Relaxed surfaces of Na4Ni3Sb2O10 (C2/m)

Miller indices refer to the conventional cell with roughly a = 5.3 Å, b = 15.5 Å, c = 5.7 Å, beta = 107.0°. A slab's termination, or an adsorbate's site, needn't be the most stable one. Unless it was free, the lattice is the bulk crystal's, which may come from another functional.

A (151) slab (40 Na, 30 Ni, 100 O and 20 Sb atoms), relaxed in r2SCAN+U:
190
Lattice="11.2505 0 0 -2.5006 17.375 0 0 0 24.1149" pbc="T T F"
O 3.388 3.485 7.177
O 2.137 12.173 7.177
Na 3.786 0.73 7.315
Na 7.245 6.329 7.343
Na 2.535 9.417 7.315
Na 5.994 15.017 7.343
O 5.943 1.648 7.452
Na 0.985 2.616 7.468
Na 9.775 4.519 7.506
O 9.59 6.806 7.484
O 7.104 8.627 7.491
O 4.693 10.335 7.452
Na -0.265 11.304 7.468
Na 8.525 13.207 7.506
O 8.34 15.493 7.484
O 5.853 17.314 7.491
O 0.91 4.917 7.604
O 2.399 7.123 7.614
O -0.341 13.605 7.604
O 1.148 15.811 7.614
Ni 10.377 0.012 7.697
Sb 7.875 1.794 7.745
O 9.85 2.117 7.68
Ni 5.411 3.552 7.684
O 7.499 3.768 7.673
Sb 2.828 5.239 7.713
Ni 0.28 6.957 7.702
Ni 9.127 8.7 7.697
Sb 6.625 10.482 7.745
O 8.6 10.804 7.68
Ni 4.161 12.24 7.684
O 6.249 12.456 7.673
Sb 1.577 13.926 7.713
Ni -0.97 15.645 7.702
O 1.285 0.385 7.803
O 4.884 5.567 7.835
O 0.035 9.072 7.803
O 3.633 14.255 7.835
O 7.884 1.849 9.704
O 5.457 3.712 9.723
O 2.982 5.315 9.704
O 0.447 7.174 9.719
O 6.634 10.536 9.704
O 4.206 12.399 9.723
O 1.731 14.002 9.704
O -0.803 15.862 9.719
O 10.516 0.126 9.781
Sb 1.246 0.423 9.773
Na 5.519 1.287 9.757
Ni 10.013 2.158 9.833
Ni 7.515 3.916 9.823
Na 9.368 6.492 9.798
O 9.266 8.813 9.781
Sb -0.005 9.11 9.773
Na 4.269 9.975 9.757
Ni 8.763 10.845 9.833
Ni 6.264 12.604 9.823
Na 8.118 15.18 9.798
O 0.818 2.344 9.933
Na 0.639 4.725 9.925
Sb 5.055 5.646 9.87
O 7.007 5.942 9.902
Ni 2.487 7.361 9.856
Na 6.889 8.228 9.859
O -0.432 11.031 9.933
Na -0.611 13.413 9.925
Sb 3.805 14.334 9.87
O 5.757 14.629 9.902
Ni 1.237 16.048 9.856
Na 5.639 16.915 9.859
O 3.279 0.686 10.01
O 9.596 4.208 10.037
O 4.569 7.552 9.981
O 2.029 9.374 10.01
O 8.346 12.895 10.037
O 3.319 16.239 9.981
O 1.342 0.452 11.854
O 10 2.267 11.903
O 4.982 5.615 11.855
O 2.535 7.487 11.936
O 0.091 9.139 11.854
O 8.749 10.955 11.903
O 3.731 14.302 11.855
O 1.284 16.174 11.936
O 7.582 3.894 11.974
Sb 9.551 4.185 12.028
Na 2.627 5.058 12.012
O 6.332 12.582 11.974
Sb 8.301 12.873 12.028
Na 1.377 13.746 12.012
Sb 3.37 0.728 12.087
O 5.338 1.019 12.14
Na 7.706 1.59 12.059
Ni 0.835 2.457 12.057
Na 5.214 3.323 12.056
Ni 7.094 5.929 12.062
Ni 4.576 7.671 12.053
Na 9.043 8.543 12.103
Sb 2.119 9.415 12.087
O 4.088 9.707 12.14
Na 6.456 10.278 12.059
Ni -0.415 11.144 12.057
Na 3.964 12.01 12.056
Ni 5.844 14.617 12.062
Ni 3.326 16.359 12.053
Na 7.793 17.23 12.103
O 2.921 2.646 12.212
O 9.136 6.114 12.179
O 1.67 11.333 12.212
O 7.885 14.801 12.179
O 0.328 4.461 12.261
O 6.689 7.986 12.26
O -0.922 13.149 12.261
O 5.438 16.673 12.26
O 3.324 0.705 14.078
O 9.642 4.227 14.105
O 7.101 6.049 14.134
O 2.074 9.393 14.078
O 8.391 12.914 14.105
O 5.851 14.736 14.134
Na 1.031 0.188 14.19
O 0.852 2.57 14.182
O 4.663 7.659 14.213
Sb 6.615 7.955 14.245
Na -0.22 8.875 14.19
O -0.398 11.257 14.182
O 3.413 16.346 14.213
Sb 5.365 16.642 14.245
Ni 5.406 0.997 14.292
Ni 2.907 2.756 14.282
Sb 0.424 4.49 14.342
O 2.404 4.788 14.334
Na 4.781 5.373 14.256
Ni 9.183 6.24 14.259
Na 2.302 7.108 14.317
Ni 4.156 9.684 14.292
Ni 1.657 11.443 14.282
Sb -0.826 13.178 14.342
O 1.154 13.475 14.334
Na 3.531 14.061 14.256
Ni 7.933 14.927 14.259
Na 1.052 15.796 14.317
O 7.464 1.201 14.392
O 5.036 3.064 14.411
Na 7.402 3.626 14.358
O -0.027 6.427 14.396
O 8.689 8.286 14.411
O 6.214 9.889 14.392
O 3.786 11.752 14.411
Na 6.151 12.313 14.358
O -1.278 15.114 14.396
O 7.438 16.973 14.411
O 0.385 4.529 16.312
O 6.787 8.033 16.28
O -0.865 13.216 16.312
O 5.536 16.721 16.28
O 5.421 1.145 16.442
Ni 7.509 1.361 16.431
O 3.07 2.796 16.434
Sb 5.045 3.119 16.37
Ni 2.543 4.901 16.418
Ni 0.139 6.643 16.413
Sb 8.843 8.362 16.402
O 4.171 9.833 16.442
Ni 6.259 10.049 16.431
O 1.82 11.484 16.434
Sb 3.795 11.807 16.37
Ni 1.293 13.588 16.418
Ni -1.111 15.331 16.413
Sb 7.592 17.05 16.402
O 9.272 6.477 16.501
O -0.49 8.684 16.511
O 8.021 15.165 16.501
O -1.74 17.371 16.511
Na 3.145 0.394 16.609
Na 0.685 2.297 16.646
O 4.566 4.974 16.624
O 2.08 6.795 16.631
Na 1.895 9.082 16.609
Na -0.565 10.985 16.646
O 3.316 13.662 16.624
O 0.83 15.482 16.631
O 6.977 3.266 16.663
O 5.727 11.953 16.663
Na 9.135 4.183 16.8
Na 4.426 7.272 16.772
Na 7.885 12.871 16.8
Na 3.175 15.959 16.772
O 9.533 1.428 16.938
O 8.283 10.116 16.938

A (010) slab (16 Na, 12 Ni, 40 O and 8 Sb atoms), relaxed in r2SCAN+U:
76
Lattice="5.6456 0 0 -2.5555 10.0661 0 0 0 28.5854" pbc="T T F"
Na 0.771 2.516 7.396
Na 2.316 7.549 7.396
Ni 2.822 0 7.632
O 4.362 1.261 7.56
O 2.827 3.773 7.56
Ni 4.367 5.033 7.632
O 0.261 6.294 7.56
O -1.274 8.806 7.56
O 2.049 1.266 8.922
Sb 3.595 2.517 8.854
O -0.505 3.767 8.922
O 3.594 6.299 8.922
Sb -0.506 7.55 8.854
O 1.04 8.8 8.922
Na 5.644 0 9.005
Na 1.544 5.033 9.005
Ni 2.823 0 10.506
O 4.331 1.408 10.47
O 2.859 3.625 10.47
Ni -1.278 5.033 10.506
O 0.231 6.441 10.47
O -1.242 8.658 10.47
Na 0 0 11.896
Na 1.545 5.033 11.896
O 2.098 1.22 12.029
Sb 3.595 2.516 12.04
O -0.553 3.813 12.029
O 3.643 6.253 12.029
Sb -0.505 7.55 12.04
O 0.992 8.846 12.029
O 4.422 1.37 13.442
O 2.769 3.663 13.443
O 0.321 6.403 13.442
O -1.331 8.696 13.443
Ni 2.823 0 13.531
Na 0.773 2.517 13.533
Ni -1.278 5.033 13.531
Na 2.318 7.55 13.533
Na 0 0 15.053
O 1.996 1.146 15.143
Ni 3.595 2.517 15.055
O -0.452 3.887 15.142
Na 1.545 5.033 15.053
O 3.541 6.179 15.143
Ni -0.505 7.55 15.055
O 1.093 8.92 15.142
Sb 2.823 0 16.546
Sb -1.278 5.033 16.546
O 4.32 1.296 16.557
O 2.871 3.737 16.557
O 0.219 6.329 16.557
O -1.23 8.77 16.557
Na 0.772 2.516 16.69
Na 2.317 7.549 16.69
O 2.087 1.109 18.115
Ni 3.596 2.516 18.08
O -0.541 3.924 18.115
O 3.632 6.142 18.115
Ni -0.505 7.549 18.08
O 1.004 8.957 18.115
Na 0.774 2.517 19.581
Na 2.319 7.55 19.581
Sb 2.823 0 19.731
O 4.369 1.25 19.663
O 2.822 3.782 19.663
Sb -1.277 5.033 19.731
O 0.269 6.283 19.663
O -1.278 8.815 19.663
O 2.056 1.255 21.025
Ni 3.596 2.516 20.953
O -0.509 3.777 21.025
O 3.601 6.288 21.025
Ni -0.505 7.549 20.953
O 1.036 8.81 21.025
Na 0.001 0 21.189
Na 1.546 5.034 21.189

A (130) slab (16 Na, 12 Ni, 40 O and 8 Sb atoms), relaxed in r2SCAN+U:
76
Lattice="5.6456 0 0 2.3175 10.747 0 0 0 28.8068" pbc="T T F"
O 1.553 3.732 7.349
Ni 6.484 5.504 7.776
O 5.829 7.378 7.906
Na 4.453 9.495 7.864
O 1.041 0.872 8.107
Sb 6.004 2.673 8.433
O 5.063 4.473 8.623
Na 3.875 6.661 8.695
O 2.566 8.695 8.826
Ni 7.622 10.607 9.129
O 4.42 1.769 9.195
Na 3.08 3.774 9.236
O 1.89 5.911 9.492
Sb 6.707 7.748 9.623
O 5.966 9.643 9.977
Na 2.354 0.842 10.056
O 1.131 2.937 10.215
Ni 5.922 4.897 10.502
O 5.241 6.832 10.64
O 0.232 0.127 11.041
Ni 5.137 2.033 11.213
O 4.33 3.977 11.508
Na 3.1 6.042 11.569
O 1.801 8.069 11.583
Sb 6.686 9.941 11.925
O 3.551 1.007 12.093
Na 2.331 3.129 12.258
O 6.644 5.107 12.407
Ni 5.922 7.073 12.587
O 5.185 9.036 12.82
Na 1.553 0.275 12.99
O 5.974 2.375 13.143
Sb 5.147 4.179 13.31
O 4.381 6.075 13.606
Na 3.082 8.082 13.607
O 7.507 10.144 13.729
Ni 4.374 1.356 14.054
O 3.657 3.279 14.242
O 6.623 7.327 14.564
Ni 5.907 9.25 14.753
O 2.774 0.463 15.078
Na 1.553 2.525 15.2
O 5.899 4.531 15.201
Sb 5.133 6.428 15.496
O 4.306 8.232 15.663
Na 3.082 10.332 15.817
O 5.096 1.571 15.987
Ni 4.359 3.534 16.22
O 3.636 5.5 16.4
Na 2.304 7.477 16.549
O 6.73 9.6 16.714
Sb 3.594 0.666 16.881
O 2.834 2.537 17.224
Na 1.535 4.564 17.238
O 5.951 6.63 17.299
Ni 5.143 8.573 17.594
O 4.403 10.48 17.766
O 5.039 3.775 18.167
Ni 4.359 5.71 18.304
O 3.504 7.669 18.592
O 4.314 0.964 18.83
Na 2.28 9.765 18.751
Sb 3.573 2.859 19.184
O 2.744 4.696 19.315
Na 1.555 6.833 19.571
O 5.86 8.837 19.612
Ni 2.658 0 19.678
O 2.069 1.912 19.981
Na 6.405 3.946 20.113
O 5.217 6.134 20.183
Sb 4.277 7.933 20.374
O 3.594 9.735 20.7
Na 5.828 1.111 20.942
O 4.451 3.229 20.901
Ni 3.796 5.103 21.031
O 3.082 6.875 21.457

A (131) slab (32 Na, 24 Ni, 80 O and 16 Sb atoms), relaxed in r2SCAN+U:
152
Lattice="10.9941 0 0 1.0503 14.466 0 0 0 25.8656" pbc="T T F"
O 7.613 2.411 7.424
O 2.641 9.644 7.424
Ni 9.277 3.189 7.826
Na 6.925 7.196 7.803
Ni 4.306 10.422 7.826
Na 1.953 14.429 7.802
O 10.646 1.791 7.937
O 5.674 9.024 7.937
O 10.871 4.42 8.047
O 5.899 11.653 8.047
O 2.382 1.516 8.422
O 8.404 8.749 8.422
Sb 1.121 3.007 8.499
Na 1.421 6.202 8.466
Sb 7.144 10.24 8.499
Na 7.443 13.435 8.466
O 2.687 4.163 8.713
O 8.709 11.396 8.713
O 5.314 0.93 9.05
Ni 4.035 2.588 8.977
O 11.336 8.163 9.05
Ni 10.057 9.822 8.977
Sb 7.003 2.091 9.227
O 5.748 3.605 9.242
Sb 2.031 9.324 9.227
O 11.77 10.838 9.242
Na 4.418 5.55 9.368
Na 10.44 12.783 9.368
O 8.139 0.435 9.506
O 3.167 7.668 9.506
O 8.647 3.132 9.818
O 3.675 10.365 9.818
Ni 9.922 1.44 9.917
Ni 4.95 8.673 9.917
Na 7.424 5.044 10.096
O 6.213 6.989 10.123
Na 2.452 12.277 10.096
O 1.241 14.222 10.123
O 0.679 2.699 10.369
O 6.701 9.932 10.37
Ni 1.929 0.991 10.507
Na 10.322 4.654 10.466
Ni 7.951 8.224 10.507
Na 5.35 11.887 10.466
O 9.233 6.644 10.666
O 4.261 13.877 10.666
O 3.613 2.083 10.901
O 9.635 9.316 10.901
Sb 4.833 0.523 11.012
Sb 10.855 7.756 11.012
Na 2.469 4.166 11.061
O 1.053 6.169 11.095
Na 8.491 11.399 11.061
O 7.076 13.402 11.095
O 6.519 1.655 11.305
O 1.547 8.888 11.305
Ni 7.793 0.048 11.511
Ni 2.821 7.281 11.511
O 4.14 5.645 11.793
O 10.163 12.878 11.793
O 9.579 1.091 11.898
O 4.607 8.325 11.898
Sb 5.823 6.787 12.088
Sb 11.845 14.02 12.088
Na 8.226 3.063 12.19
Na 3.254 10.296 12.19
O 7.025 5.244 12.334
O 2.053 12.477 12.334
O 1.379 0.686 12.528
O 7.401 7.919 12.528
Na 0.218 2.688 12.651
Ni 8.758 6.314 12.701
Na 6.24 9.921 12.651
Ni 3.786 13.547 12.701
O 9.933 4.6 12.896
O 4.961 11.833 12.896
O 4.492 0.277 12.969
O 10.514 7.51 12.969
Na 3.212 2.189 13.214
Ni 0.694 5.796 13.165
Na 9.235 9.422 13.214
Ni 6.716 13.029 13.164
O 2.051 4.191 13.338
O 8.074 11.424 13.338
O 2.428 6.866 13.531
O 8.45 14.099 13.531
Na 6.199 1.814 13.675
Na 1.227 9.047 13.675
Sb 3.629 5.323 13.777
Sb 9.652 12.556 13.777
O 4.846 3.786 13.968
O 10.868 11.019 13.968
O 5.312 6.465 14.073
O 11.334 13.698 14.073
Ni 6.631 4.829 14.355
Ni 1.659 12.062 14.355
O 7.905 3.222 14.56
O 2.933 10.455 14.56
Na 0.961 0.711 14.805
O 8.399 5.941 14.771
Na 6.984 7.944 14.805
O 3.427 13.174 14.771
Sb 9.592 4.354 14.854
Sb 4.62 11.587 14.854
O 10.811 2.794 14.964
O 5.84 10.027 14.964
O 11.213 5.466 15.2
O 6.242 12.699 15.199
Na 4.102 0.223 15.4
Ni 1.501 3.886 15.359
Na 10.125 7.456 15.4
Ni 7.524 11.119 15.358
O 2.752 2.178 15.496
O 8.774 9.411 15.496
O 3.239 5.121 15.743
O 9.262 12.354 15.743
Na 2.029 7.066 15.77
Na 8.051 14.299 15.769
Ni 4.503 3.438 15.949
Ni 10.525 10.67 15.948
O 5.777 1.746 16.048
O 0.805 8.978 16.048
O 6.286 4.442 16.36
O 1.314 11.675 16.36
Na 5.035 6.56 16.497
Na 11.057 13.793 16.497
O 8.677 1.272 16.623
Sb 7.422 2.786 16.638
O 3.705 8.505 16.623
Sb 2.45 10.019 16.638
O 9.11 3.947 16.816
O 4.138 11.18 16.816
Ni 10.389 2.289 16.889
Ni 5.418 9.522 16.889
O 0.744 0.714 17.153
O 6.766 7.947 17.153
Sb 2.309 1.87 17.367
O 1.049 3.361 17.443
Na 8.031 5.908 17.4
Sb 8.331 9.103 17.367
O 7.071 10.594 17.443
Na 3.06 13.141 17.4
O 3.554 0.457 17.819
O 9.576 7.69 17.819
O 3.778 3.086 17.929
O 9.8 10.319 17.929
Ni 5.147 1.688 18.04
Ni 11.169 8.921 18.04
Na 2.528 4.914 18.063
Na 8.55 12.147 18.063
O 6.812 2.466 18.442
O 1.84 9.699 18.442
